Relaxed structures: P63/mcm Sc5Si3(10-10) on P63/mmc Cr2AlC(0001)

3 cells of Sc5Si3(10-10) on 20 of Cr2AlC(0001), with [1-213] along [10-10]; the film is strained by +2.3% and −1.9% in the plane and −0.1% along its normal. The learned potential PET-MAD placed the film on the substrate, for up to three pairs of terminations. DFT then relaxed up to 6 Å on each side of the interface, with the rest of the substrate held and the rest of the film rigid, and the same atoms of each slab alone.

The interface (40 Al, 40 C, 80 Cr, 60 Sc and 36 Si atoms), relaxed in r2SCAN+rVV10:
256
Lattice="-8.4727 4.8917 0 -7.0606 -12.2293 0 0 0 38.4" pbc="T T F"
Al -9.89 -10.593 6.88
Al -7.065 -10.593 6.88
Al -14.126 -8.147 6.88
Al -11.302 -8.147 6.88
Al -8.478 -8.147 6.88
Al -5.653 -8.147 6.88
Al -12.714 -5.701 6.88
Al -9.89 -5.701 6.88
Al -7.065 -5.701 6.88
Al -4.241 -5.701 6.88
Al -11.302 -3.255 6.88
Al -8.477 -3.255 6.88
Al -5.653 -3.255 6.88
Al -2.829 -3.255 6.88
Al -9.89 -0.809 6.88
Al -7.065 -0.809 6.88
Al -4.241 -0.809 6.88
Al -1.417 -0.809 6.88
Al -8.478 1.637 6.88
Al -5.653 1.637 6.88
Cr -8.473 -11.411 9.056
Cr -12.709 -8.965 9.056
Cr -9.885 -8.965 9.056
Cr -7.061 -8.965 9.056
Cr -14.121 -6.519 9.056
Cr -11.297 -6.519 9.056
Cr -8.473 -6.519 9.056
Cr -5.649 -6.519 9.056
Cr -12.709 -4.074 9.056
Cr -9.885 -4.074 9.056
Cr -7.061 -4.074 9.056
Cr -4.237 -4.074 9.056
Cr -11.297 -1.628 9.056
Cr -8.473 -1.628 9.056
Cr -5.649 -1.628 9.056
Cr -2.824 -1.628 9.056
Cr -9.885 0.818 9.056
Cr -7.061 0.818 9.056
Cr -4.237 0.818 9.056
Cr -8.473 3.264 9.056
C -7.061 -12.226 10.114
C -11.297 -9.78 10.114
C -8.473 -9.78 10.114
C -5.649 -9.78 10.114
C -12.709 -7.334 10.114
C -9.885 -7.334 10.114
C -7.061 -7.334 10.114
C -4.236 -7.334 10.114
C -11.297 -4.888 10.114
C -8.473 -4.888 10.114
C -5.649 -4.888 10.114
C -2.824 -4.888 10.114
C -9.885 -2.442 10.114
C -7.061 -2.442 10.114
C -4.236 -2.442 10.114
C -1.412 -2.442 10.114
C -8.473 0.004 10.114
C -5.649 0.004 10.114
C -2.824 0.004 10.114
C -7.061 2.45 10.114
Cr -9.884 -10.596 11.195
Cr -7.06 -10.596 11.195
Cr -14.12 -8.15 11.195
Cr -11.296 -8.15 11.195
Cr -8.472 -8.15 11.195
Cr -5.647 -8.15 11.195
Cr -12.708 -5.704 11.195
Cr -9.884 -5.704 11.195
Cr -7.06 -5.704 11.195
Cr -4.235 -5.704 11.195
Cr -11.296 -3.259 11.195
Cr -8.472 -3.259 11.195
Cr -5.647 -3.259 11.195
Cr -2.823 -3.259 11.195
Cr -9.884 -0.813 11.195
Cr -7.06 -0.813 11.195
Cr -4.235 -0.813 11.195
Cr -1.411 -0.813 11.195
Cr -8.472 1.633 11.195
Cr -5.647 1.633 11.195
Al -9.889 -8.964 13.26
Al -7.065 -8.973 13.259
Al -14.122 -6.52 13.266
Al -11.3 -6.519 13.256
Al -8.463 -6.522 13.256
Al -5.637 -6.513 13.262
Al -12.694 -4.067 13.263
Al -9.882 -4.06 13.26
Al -7.066 -4.075 13.268
Al -4.232 -4.07 13.278
Al -11.291 -1.613 13.278
Al -8.488 -1.617 13.282
Al -5.667 -1.628 13.275
Al -2.824 -1.637 13.283
Al -9.883 0.815 13.29
Al -7.074 0.833 13.283
Al -4.255 0.821 13.268
Al -1.42 0.799 13.272
Al -8.489 3.261 13.281
Al -5.656 3.262 13.269
Cr -7.068 -10.614 15.331
Cr -8.469 -8.16 15.321
Cr -5.653 -8.165 15.315
Cr -11.308 -8.14 15.335
Cr -12.704 -5.7 15.329
Cr -9.883 -5.701 15.311
Cr -7.041 -5.724 15.332
Cr -5.665 -3.287 15.349
Cr -4.247 -0.796 15.339
Cr -2.841 1.638 15.321
Cr -7.074 4.074 15.347
Cr -4.227 -5.687 15.371
Cr -2.809 -3.286 15.389
Cr -11.259 -3.247 15.357
Cr -8.469 -3.248 15.354
Cr -9.91 -0.804 15.418
Cr -7.087 -0.791 15.352
Cr -1.43 -0.833 15.391
Cr -5.655 1.649 15.369
Cr -8.499 1.653 15.409
C -11.292 -9.768 16.415
C -8.468 -9.766 16.39
C -7.052 -7.381 16.417
C -12.696 -7.315 16.401
C -9.918 -7.302 16.389
C -4.247 -7.33 16.358
C -14.111 -4.903 16.398
C -11.267 -4.871 16.407
C -8.44 -4.918 16.35
C -5.66 -4.905 16.448
C -7.078 -2.462 16.435
C -4.264 -2.458 16.389
C -8.496 0.028 16.441
C -5.64 0.035 16.433
C -2.861 -0.007 16.421
C -0.042 0.017 16.435
C -2.834 -4.908 16.525
C -9.881 -2.442 16.493
C -9.875 2.456 16.519
C -7.072 2.467 16.465
Cr -9.884 -8.929 17.415
Cr -14.136 -6.553 17.441
Cr -8.479 -6.563 17.4
Cr -12.69 -4.048 17.422
Cr -5.68 -1.607 17.373
Cr -7.02 -9.03 17.47
Cr -12.713 -8.935 17.461
Cr -5.654 -6.558 17.452
Cr -11.32 -6.447 17.477
Cr -9.78 -4.125 17.462
Cr -7.083 -4.123 17.518
Cr -4.253 -4.063 17.498
Cr -11.361 -1.708 17.538
Cr -2.879 -1.681 17.477
Cr -8.455 -1.594 17.492
Cr -7.059 0.811 17.48
Cr -4.192 0.858 17.528
Cr -1.526 0.87 17.457
Cr -9.908 0.834 17.611
Cr -8.427 3.354 17.555
Si -9.84 -10.156 19.348
Si -13.83 -8.117 19.358
Si -4.52 -7.429 19.357
Si -8.453 -5.379 19.358
Si -3.097 -3.177 19.395
Si -7.978 -0.183 19.427
Sc -7.42 -11.395 19.843
Sc -13.351 -5.347 19.773
Sc -10.869 -4.087 19.86
Sc -8.195 -2.858 19.9
Sc -5.521 -1.751 19.865
Sc -2.952 -0.457 19.88
Sc -7.465 -7.991 20.02
Sc -10.864 -7.561 20.008
Sc -5.592 1.618 20.013
Sc -5.633 -4.992 20.068
Sc -10.66 -0.719 20.165
Sc -8.959 2.26 20.196
Sc -9.64 -10.205 22.048
Si -6.556 -9.953 22.012
Si -11.7 -5.59 22.014
Sc -8.625 -5.354 22.05
Si -6.48 -3.111 22.043
Si -9.888 -2.667 22.049
Si -4.695 -0.231 22.027
Sc -13.812 -7.81 22.055
Sc -12.927 -2.851 22.055
Sc -3.456 -2.915 22.069
Si -1.294 -0.652 22.052
Sc -7.705 -0.419 22.064
Sc -7.443 -8.049 23.657
Sc -10.817 -7.503 23.656
Sc -5.634 -5.063 23.667
Sc -10.73 -0.711 23.682
Sc -5.555 1.732 23.651
Sc -8.925 2.286 23.687
Sc -7.476 -11.432 24.273
Sc -13.364 -5.328 24.271
Sc -10.778 -4.123 24.269
Sc -8.18 -2.892 24.265
Sc -5.594 -1.662 24.292
Sc -3.01 -0.432 24.266
Si -9.778 -9.834 24.698
Si -13.651 -8.165 24.698
Si -4.6 -7.388 24.698
Si -8.473 -5.719 24.698
Si -3.295 -3.274 24.698
Si -7.895 -0.051 24.698
Si -6.831 -9.39 26.147
Si -11.422 -6.164 26.148
Si -6.244 -3.718 26.148
Si -10.126 -2.053 26.147
Si -1.067 -1.272 26.148
Si -4.948 0.393 26.147
Sc -11.714 -9 26.564
Sc -9.127 -7.775 26.554
Sc -6.537 -6.554 26.564
Sc -3.949 -5.329 26.554
Sc -9.832 0.783 26.564
Sc -7.244 2.009 26.554
Sc -14.264 -6.822 27.152
Sc -9.086 -4.376 27.152
Sc -12.462 -3.841 27.15
Sc -3.909 -1.93 27.152
Sc -7.284 -1.395 27.15
Sc -2.106 1.051 27.15
Si -10.033 -9.234 28.809
Sc -6.984 -9.039 28.813
Si -4.855 -6.788 28.809
Sc -11.27 -6.514 28.815
Si -8.217 -6.322 28.809
Sc -6.092 -4.069 28.815
Si -3.039 -3.876 28.809
Sc -10.279 -1.701 28.813
Si -8.15 0.55 28.809
Sc -5.101 0.745 28.813
Sc -9.387 3.269 28.815
Si -6.334 3.461 28.809
Sc -14.266 -6.81 30.619
Sc -9.088 -4.364 30.619
Sc -12.46 -3.861 30.613
Sc -3.91 -1.918 30.619
Sc -7.282 -1.415 30.613
Sc -2.104 1.031 30.613
Sc -11.715 -9.001 31.016
Sc -9.126 -7.777 31.003
Sc -6.537 -6.555 31.016
Sc -3.948 -5.331 31.003
Sc -9.832 0.783 31.016
Sc -7.243 2.007 31.003
Si -6.857 -9.268 31.463
Si -11.388 -6.287 31.466
Si -6.21 -3.841 31.466
Si -10.152 -1.931 31.463
Si -1.032 -1.396 31.466
Si -4.975 0.515 31.463

The strained slab of P63/mcm Sc5Si3(10-10) alone (60 Sc and 36 Si atoms), relaxed in r2SCAN+rVV10:
96
Lattice="-8.4727 4.8917 0 -7.0606 -12.2293 0 0 0 25.6" pbc="T T F"
Si -9.78 -9.966 6.748
Si -13.741 -8.018 6.748
Si -4.603 -7.521 6.748
Si -8.563 -5.572 6.748
Si -3.385 -3.126 6.748
Si -7.897 -0.183 6.748
Sc -7.524 -11.437 7.238
Sc -13.407 -5.324 7.205
Sc -10.819 -4.099 7.238
Sc -8.23 -2.878 7.205
Sc -5.641 -1.653 7.238
Sc -3.052 -0.432 7.205
Sc -7.487 -8.015 7.609
Sc -10.855 -7.524 7.61
Sc -5.677 -5.078 7.61
Sc -10.782 -0.678 7.609
Sc -5.604 1.768 7.609
Sc -8.972 2.26 7.61
Sc -9.685 -10.145 9.396
Si -6.604 -9.991 9.404
Sc -13.835 -7.839 9.396
Sc -4.508 -7.699 9.396
Si -11.739 -5.547 9.403
Sc -8.657 -5.393 9.396
Si -6.561 -3.101 9.403
Sc -3.479 -2.948 9.396
Si -9.899 -2.654 9.404
Si -1.383 -0.655 9.403
Sc -7.802 -0.361 9.396
Si -4.721 -0.208 9.404
Sc -7.482 -8.042 11.048
Sc -10.862 -7.496 11.049
Sc -5.684 -5.05 11.049
Sc -10.776 -0.705 11.048
Sc -5.599 1.741 11.048
Sc -8.979 2.288 11.049
Sc -7.524 -11.438 11.632
Sc -13.408 -5.322 11.64
Sc -10.818 -4.1 11.632
Sc -8.23 -2.877 11.64
Sc -5.641 -1.655 11.632
Sc -3.052 -0.431 11.64
Si -9.823 -9.826 12.076
Si -13.696 -8.157 12.076
Si -4.645 -7.38 12.076
Si -8.519 -5.711 12.076
Si -3.341 -3.265 12.076
Si -7.94 -0.043 12.076
Si -6.877 -9.382 13.525
Si -11.468 -6.156 13.526
Si -6.29 -3.71 13.526
Si -10.171 -2.044 13.525
Si -1.112 -1.264 13.526
Si -4.994 0.402 13.525
Sc -11.76 -8.992 13.942
Sc -9.172 -7.767 13.932
Sc -6.582 -6.546 13.942
Sc -3.995 -5.321 13.932
Sc -9.877 0.792 13.942
Sc -7.29 2.017 13.932
Sc -14.31 -6.813 14.53
Sc -9.132 -4.367 14.53
Sc -12.507 -3.832 14.528
Sc -3.954 -1.922 14.53
Sc -7.329 -1.386 14.528
Sc -2.151 1.059 14.528
Si -10.078 -9.226 16.187
Sc -7.029 -9.03 16.191
Si -4.9 -6.78 16.187
Sc -11.315 -6.506 16.193
Si -8.263 -6.314 16.188
Sc -6.137 -4.06 16.193
Si -3.085 -3.868 16.188
Sc -10.324 -1.693 16.191
Sc -0.96 -1.614 16.193
Si -8.195 0.558 16.187
Sc -5.146 0.753 16.191
Si -6.38 3.469 16.188
Sc -14.311 -6.802 17.997
Sc -9.133 -4.356 17.997
Sc -12.505 -3.853 17.992
Sc -3.956 -1.91 17.997
Sc -7.327 -1.407 17.992
Sc -2.15 1.039 17.992
Sc -11.761 -8.992 18.394
Sc -9.171 -7.769 18.381
Sc -6.583 -6.547 18.394
Sc -3.993 -5.323 18.381
Sc -9.878 0.791 18.394
Sc -7.288 2.015 18.381
Si -6.903 -9.26 18.841
Si -11.433 -6.279 18.844
Si -6.255 -3.833 18.844
Si -10.198 -1.923 18.841
Si -1.078 -1.387 18.844
Si -5.02 0.523 18.841

The interface (40 Al, 40 C, 80 Cr, 60 Sc and 36 Si atoms), relaxed in r2SCAN+rVV10:
256
Lattice="-8.4727 4.8917 0 -7.0606 -12.2293 0 0 0 38.4" pbc="T T F"
Al -9.89 -10.593 6.944
Al -7.065 -10.593 6.944
Al -14.126 -8.147 6.944
Al -11.302 -8.147 6.944
Al -8.478 -8.147 6.944
Al -5.653 -8.147 6.944
Al -12.714 -5.701 6.944
Al -9.89 -5.701 6.944
Al -7.065 -5.701 6.944
Al -4.241 -5.701 6.944
Al -11.302 -3.255 6.944
Al -8.477 -3.255 6.944
Al -5.653 -3.255 6.944
Al -2.829 -3.255 6.944
Al -9.89 -0.809 6.944
Al -7.065 -0.809 6.944
Al -4.241 -0.809 6.944
Al -1.417 -0.809 6.944
Al -8.478 1.637 6.944
Al -5.653 1.637 6.944
Cr -8.473 -11.411 9.119
Cr -12.709 -8.965 9.119
Cr -9.885 -8.965 9.119
Cr -7.061 -8.965 9.119
Cr -14.121 -6.519 9.119
Cr -11.297 -6.519 9.119
Cr -8.473 -6.519 9.119
Cr -5.649 -6.519 9.119
Cr -12.709 -4.074 9.119
Cr -9.885 -4.074 9.119
Cr -7.061 -4.074 9.119
Cr -4.237 -4.074 9.119
Cr -11.297 -1.628 9.119
Cr -8.473 -1.628 9.119
Cr -5.649 -1.628 9.119
Cr -2.824 -1.628 9.119
Cr -9.885 0.818 9.119
Cr -7.061 0.818 9.119
Cr -4.237 0.818 9.119
Cr -8.473 3.264 9.119
C -7.061 -12.226 10.177
C -11.297 -9.78 10.177
C -8.473 -9.78 10.177
C -5.649 -9.78 10.177
C -12.709 -7.334 10.177
C -9.885 -7.334 10.177
C -7.061 -7.334 10.177
C -4.236 -7.334 10.177
C -11.297 -4.888 10.177
C -8.473 -4.888 10.177
C -5.649 -4.888 10.177
C -2.824 -4.888 10.177
C -9.885 -2.442 10.177
C -7.061 -2.442 10.177
C -4.236 -2.442 10.177
C -1.412 -2.442 10.177
C -8.473 0.004 10.177
C -5.649 0.004 10.177
C -2.824 0.004 10.177
C -7.061 2.45 10.177
Cr -9.884 -10.596 11.258
Cr -7.06 -10.596 11.258
Cr -14.12 -8.15 11.258
Cr -11.296 -8.15 11.258
Cr -8.472 -8.15 11.258
Cr -5.647 -8.15 11.258
Cr -12.708 -5.704 11.258
Cr -9.884 -5.704 11.258
Cr -7.06 -5.704 11.258
Cr -4.235 -5.704 11.258
Cr -11.296 -3.259 11.258
Cr -8.472 -3.259 11.258
Cr -5.647 -3.259 11.258
Cr -2.823 -3.259 11.258
Cr -9.884 -0.813 11.258
Cr -7.06 -0.813 11.258
Cr -4.235 -0.813 11.258
Cr -1.411 -0.813 11.258
Cr -8.472 1.633 11.258
Cr -5.647 1.633 11.258
Al -8.475 -11.406 13.327
Al -12.709 -8.966 13.338
Al -9.883 -8.969 13.346
Al -7.073 -8.968 13.338
Al -14.115 -6.511 13.338
Al -11.29 -6.497 13.345
Al -8.499 -6.525 13.345
Al -5.671 -6.539 13.322
Al -12.697 -4.073 13.34
Al -7.075 -4.069 13.347
Al -4.263 -4.074 13.311
Al -11.269 -1.651 13.327
Al -8.438 -1.644 13.346
Al -5.642 -1.622 13.341
Al -2.839 -1.621 13.322
Al -9.875 0.794 13.314
Al -7.038 0.798 13.333
Al -4.231 0.811 13.345
Al -8.47 3.265 13.316
Al -9.866 -4.074 13.359
Cr -4.236 -5.742 15.33
Cr -2.837 -3.292 15.333
Cr -9.875 -10.598 15.431
Cr -7.078 -10.605 15.406
Cr -5.667 -8.176 15.405
Cr -11.291 -8.131 15.398
Cr -12.697 -5.698 15.437
Cr -7.086 -5.715 15.394
Cr -5.678 -3.221 15.425
Cr -9.831 -0.854 15.402
Cr -1.428 -0.812 15.376
Cr -8.435 1.604 15.364
Cr -5.632 1.627 15.425
Cr -7.069 4.075 15.404
Cr -8.48 -8.155 15.454
Cr -9.88 -5.674 15.491
Cr -11.267 -3.282 15.454
Cr -8.467 -3.251 15.501
Cr -7.015 -0.826 15.476
Cr -4.247 -0.825 15.464
C -9.882 2.39 16.335
C -4.25 -7.329 16.441
C -5.648 -4.913 16.382
C -11.242 -0.031 16.382
C -11.294 -9.766 16.478
C -8.516 -9.776 16.535
C -7.04 -7.389 16.497
C -12.733 -7.332 16.47
C -9.861 -7.306 16.525
C -14.122 -4.906 16.483
C -4.255 -2.464 16.499
C -8.428 0.025 16.488
C -2.807 -0.032 16.507
C -0.026 -0.032 16.46
C -7.06 2.461 16.466
C -11.298 -4.873 16.59
C -8.477 -4.869 16.572
C -9.885 -2.451 16.58
C -7.04 -2.421 16.605
C -5.618 -0.005 16.594
Cr -4.193 -4.167 17.366
Cr -8.443 -11.417 17.543
Cr -12.708 -8.938 17.531
Cr -14.193 -6.537 17.534
Cr -5.669 -6.507 17.514
Cr -6.981 -4.131 17.534
Cr -12.757 -4.013 17.532
Cr -2.756 -1.766 17.464
Cr -11.343 -1.586 17.507
Cr -9.874 0.812 17.508
Cr -4.168 0.846 17.538
Cr -7.021 0.896 17.536
Cr -8.568 3.175 17.488
Cr -7.069 -9.085 17.579
Cr -9.974 -8.893 17.581
Cr -11.325 -6.562 17.551
Cr -8.342 -6.511 17.57
Cr -8.49 -1.551 17.577
Cr -9.901 -4.059 17.693
Cr -5.605 -1.631 17.713
Si -7.099 -10.894 19.593
Si -11.614 -8.033 19.563
Si -6.792 -5.467 19.557
Sc -4.344 -3.537 19.649
Sc -2.819 -0.423 19.634
Si -9.941 2.197 19.575
Sc -9.604 -6.136 19.721
Sc -12.794 -5.423 19.674
Sc -7.812 -2.931 19.71
Sc -7.382 3.744 19.666
Sc -4.311 -6.981 19.935
Sc -10.261 -0.844 19.896
Sc -5.181 1.56 19.943
Sc -9.416 -9.681 20.039
Sc -6.936 -8.081 20.02
Sc -7.796 0.355 19.986
Si -10.53 -3.725 20.29
Si -5.483 -1.262 20.353
Si -3.713 -4.95 21.923
Si -8.909 -7.44 21.969
Si -13.533 -4.081 21.958
Si -8.367 -1.654 21.998
Si -3.169 0.793 21.998
Si -7.051 2.383 21.964
Sc -13.856 -6.91 22.348
Sc -8.623 -4.561 22.347
Sc -3.462 -2.072 22.307
Sc -0.866 -0.859 22.263
Sc -11.222 -5.693 22.386
Sc -6.031 -3.276 22.377
Sc -11.288 -9.067 22.807
Sc -7.862 -9.699 22.943
Sc -6.071 -6.662 22.893
Sc -11.135 -2.393 22.861
Sc -5.991 0.05 22.884
Sc -9.388 0.637 22.941
Si -6.999 -11.684 24.591
Si -12.143 -7.142 24.591
Sc -9.083 -7.013 24.59
Si -6.966 -4.696 24.591
Sc -3.905 -4.567 24.59
Sc -13.361 -4.477 24.59
Si -10.294 -4.346 24.591
Si -1.788 -2.25 24.591
Sc -8.183 -2.031 24.59
Si -5.117 -1.9 24.591
Sc -3.005 0.415 24.59
Sc -7.2 2.771 24.59
Sc -7.882 -9.689 26.245
Sc -11.267 -9.14 26.243
Sc -6.089 -6.694 26.243
Sc -11.177 -2.352 26.245
Sc -6 0.094 26.245
Sc -9.384 0.644 26.243
Sc -13.809 -6.965 26.852
Sc -11.218 -5.744 26.86
Sc -8.631 -4.519 26.852
Sc -6.04 -3.298 26.86
Sc -3.454 -2.074 26.852
Sc -0.862 -0.852 26.86
Si -8.925 -7.354 27.233
Si -3.747 -4.908 27.233
Si -13.515 -4.134 27.235
Si -8.337 -1.689 27.235
Si -3.159 0.757 27.235
Si -7.042 2.429 27.233
Si -7.266 -11.049 28.781
Si -11.879 -7.775 28.777
Si -6.701 -5.329 28.777
Si -10.561 -3.711 28.781
Si -5.383 -1.265 28.781
Si -9.996 2.009 28.777
Sc -9.573 -9.412 29.092
Sc -6.985 -8.188 29.086
Sc -4.395 -6.967 29.092
Sc -10.28 -0.85 29.086
Sc -7.69 0.371 29.092
Sc -5.102 1.596 29.086
Sc -9.519 -6.03 29.69
Sc -12.921 -5.456 29.689
Sc -4.341 -3.584 29.69
Sc -7.743 -3.01 29.689
Sc -2.565 -0.564 29.689
Sc -7.636 3.753 29.69
Si -5.286 -8.493 31.284
Si -8.688 -7.886 31.281
Si -3.511 -5.441 31.281
Si -8.581 -1.156 31.284
Si -3.403 1.29 31.284
Si -6.806 1.897 31.281
Sc -7.591 -10.351 31.41
Sc -11.558 -8.469 31.407
Sc -6.381 -6.023 31.407
Sc -10.886 -3.014 31.41
Sc -5.708 -0.568 31.41
Sc -9.676 1.315 31.407

The strained slab of P63/mcm Sc5Si3(10-10) alone (60 Sc and 36 Si atoms), relaxed in r2SCAN+rVV10:
96
Lattice="-8.4727 4.8917 0 -7.0606 -12.2293 0 0 0 25.6" pbc="T T F"
Sc -9.399 -6.265 6.898
Sc -12.886 -5.542 6.898
Sc -4.222 -3.819 6.897
Sc -7.709 -3.096 6.898
Sc -2.531 -0.65 6.898
Sc -7.517 3.518 6.898
Sc -9.495 -9.573 7.382
Sc -6.907 -8.349 7.407
Sc -4.318 -7.126 7.382
Sc -10.203 -1.01 7.406
Sc -7.613 0.212 7.385
Sc -5.024 1.434 7.405
Si -7.191 -11.223 7.544
Si -11.8 -7.922 7.544
Si -6.622 -5.476 7.544
Si -10.486 -3.885 7.544
Si -5.308 -1.44 7.544
Si -9.918 1.862 7.544
Si -8.844 -7.541 9.229
Si -3.666 -5.095 9.229
Si -13.443 -4.266 9.229
Si -8.267 -1.821 9.229
Si -3.088 0.625 9.229
Si -6.959 2.243 9.229
Sc -13.732 -7.126 9.572
Sc -11.143 -5.903 9.582
Sc -8.554 -4.681 9.572
Sc -5.966 -3.457 9.582
Sc -3.376 -2.235 9.572
Sc -0.787 -1.012 9.582
Sc -7.803 -9.862 10.211
Sc -11.189 -9.283 10.21
Sc -6.011 -6.837 10.21
Sc -11.098 -2.525 10.21
Sc -5.919 -0.078 10.211
Sc -9.307 0.5 10.21
Si -6.922 -11.843 11.875
Si -12.066 -7.301 11.874
Sc -9.006 -7.172 11.874
Si -6.889 -4.855 11.874
Sc -3.828 -4.726 11.874
Sc -13.284 -4.636 11.874
Si -10.217 -4.505 11.875
Si -1.711 -2.409 11.874
Sc -8.106 -2.19 11.874
Si -5.04 -2.059 11.875
Sc -2.928 0.255 11.874
Sc -7.123 2.612 11.874
Sc -7.805 -9.848 13.529
Sc -11.19 -9.299 13.527
Sc -6.012 -6.853 13.527
Sc -11.1 -2.511 13.529
Sc -5.923 -0.065 13.529
Sc -9.307 0.484 13.527
Sc -13.732 -7.124 14.136
Sc -11.141 -5.903 14.144
Sc -8.554 -4.678 14.136
Sc -5.963 -3.457 14.144
Sc -3.377 -2.233 14.136
Sc -0.785 -1.011 14.144
Si -8.848 -7.513 14.516
Si -3.67 -5.067 14.516
Si -13.438 -4.294 14.519
Si -8.26 -1.848 14.519
Si -3.082 0.598 14.519
Si -6.965 2.27 14.516
Si -7.189 -11.208 16.065
Si -11.802 -7.934 16.061
Si -6.624 -5.488 16.061
Si -10.484 -3.87 16.065
Si -5.306 -1.425 16.065
Si -9.919 1.849 16.061
Sc -9.496 -9.571 16.376
Sc -6.908 -8.347 16.37
Sc -4.318 -7.126 16.376
Sc -10.203 -1.009 16.37
Sc -7.613 0.212 16.376
Sc -5.025 1.437 16.37
Sc -9.442 -6.189 16.974
Sc -12.844 -5.615 16.973
Sc -4.264 -3.744 16.974
Sc -7.666 -3.169 16.973
Sc -2.488 -0.723 16.973
Sc -7.559 3.594 16.974
Si -5.209 -8.652 18.568
Si -8.612 -8.045 18.565
Si -3.434 -5.6 18.565
Si -8.504 -1.315 18.568
Si -3.326 1.131 18.568
Si -6.729 1.738 18.565
Sc -7.514 -10.51 18.694
Sc -11.481 -8.628 18.691
Sc -6.304 -6.182 18.691
Sc -10.809 -3.173 18.694
Sc -5.631 -0.727 18.694
Sc -9.599 1.156 18.691
